Relaxed crystal structures

K2CoO2 (P21/c), relaxed in r2SCAN:
{"group": "P2_1/c", "cell": {"a": 6.451, "b": 9.508, "c": 6.894, "beta": 117.35}, "sites": [["K", "4e", 0.2155, 0.0866, 0.4002], ["K", "4e", 0.25, 0.7361, 0.6424], ["Co", "4e", 0.3078, 0.0676, 0.9155], ["O", "4e", 0.0555, 0.1498, 0.7238], ["O", "4e", 0.4875, 0.0176, 0.1992]]}

CoRuO4 (I41md), relaxed in r2SCAN:
{"group": "I4_1md", "cell": {"a": 6.201, "c": 5.918}, "sites": [["Ru", "4a", 0, 0, 0], ["Co", "4a", 0, 0, 0.4976], ["O", "8b", 0, 0.3058, 0.9899], ["O", "8b", 0, 0.3049, 0.5038]]}

CoMnO4 (I41md), relaxed in r2SCAN:
{"group": "I4_1md", "cell": {"a": 6.095, "c": 5.712}, "sites": [["Mn", "4a", 0, 0, 0], ["Co", "4a", 0, 0, 0.5037], ["O", "8b", 0, 0.3055, 1.0032], ["O", "8b", 0, 0.3019, 0.503]]}

CoMn2O6 (P42/mnm), relaxed in r2SCAN:
{"group": "P4_2/mnm", "cell": {"a": 4.331, "c": 8.58}, "sites": [["Co", "2a", 0, 0, 0], ["Mn", "4e", 0, 0, 0.3324], ["O", "4f", 0.3002, 0.3002, 0], ["O", "8j", 0.306, 0.306, 0.3327]]}

ZnCo4O5 (I-4), relaxed in r2SCAN:
{"group": "I-4", "cell": {"a": 7.159, "c": 4.51}, "sites": [["Zn", "2a", 0, 0, 0], ["Co", "8g", 0.1981, 0.4016, 0.0034], ["O", "8g", 0.1019, 0.1994, 0.2512], ["O", "2d", 0, 0.5, 0.75]]}

CoTcO4 (I41md), relaxed in r2SCAN:
{"group": "I4_1md", "cell": {"a": 6.306, "c": 5.876}, "sites": [["Tc", "4a", 0, 0, 0], ["Co", "4a", 0, 0, 0.4951], ["O", "8b", 0, 0.3061, 0.9893], ["O", "8b", 0, 0.3018, 0.4975]]}

CoFeO3 (R3c), relaxed in r2SCAN:
{"group": "R3c", "cell": {"a": 4.911, "c": 13.203}, "sites": [["Fe", "6a", 0, 0, 0.361], ["Co", "6a", 0, 0, 0.1563], ["O", "18b", 0.2947, 0.9825, 0.2506]]}

CoMnO4 (P-421m), relaxed in r2SCAN:
{"group": "P-42_1m", "cell": {"a": 4.305, "c": 5.711}, "sites": [["Mn", "2c", 0, 0.5, 0.1244], ["Co", "2c", 0, 0.5, 0.6222], ["O", "4e", 0.3064, 0.8064, 0.1251], ["O", "4e", 0.3013, 0.8013, 0.6253]]}

CoSb2O6 (P42/mnm), relaxed in r2SCAN:
{"group": "P4_2/mnm", "cell": {"a": 4.662, "c": 9.327}, "sites": [["Co", "2a", 0, 0, 0], ["Sb", "4e", 0, 0, 0.3323], ["O", "4f", 0.3091, 0.3091, 0], ["O", "8j", 0.3019, 0.3019, 0.3276]]}
